Relaxed structures from a DFT study of gaseous TaEtCl; name: chloro(ethyl)tantalum

They can include metastable forms and fragments. An ion may have rearranged or come apart. Learned potentials proposed many of the starting structures.

The neutral form of TaEtCl (2 C, 1 Cl, 5 H and 1 Ta atoms, doublet), relaxed in ωB97X-D3(BJ):
9
pbc="F F F"
Ta 2.041 0.018 -0.143
C -1.393 0.056 0.074
C 0.082 -0.227 0.07
H -1.606 0.896 0.739
H -1.718 0.336 -0.929
H -1.99 -0.8 0.402
H 0.355 -1.134 -0.593
H 0.471 -0.558 1.107
Cl 3.758 1.414 -0.727

The cation of TaEtCl (2 C, 1 Cl, 5 H and 1 Ta atoms, charge +1, triplet), relaxed in ωB97X-D3(BJ):
9
pbc="F F F"
Ta -1.138 0.948 0.701
C 1.029 -0.044 0.058
C -0.237 -0.197 -0.77
H 0.862 0.546 1.04
H 1.82 0.528 -0.426
H 1.414 -0.982 0.455
H -0.572 -1.221 -0.926
H -0.215 0.345 -1.723
Cl -2.965 0.077 1.592

The anion of TaEtCl (2 C, 1 Cl, 5 H and 1 Ta atoms, charge -1, triplet), relaxed in ωB97X-D3(BJ):
9
pbc="F F F"
Ta 2.071 0.153 -0.154
C -1.299 0.13 0.026
C 0.057 -0.553 0.164
H -1.361 1.004 0.682
H -1.447 0.492 -0.996
H -2.151 -0.523 0.269
H 0.123 -1.454 -0.488
H 0.208 -0.943 1.196
Cl 3.8 1.694 -0.701
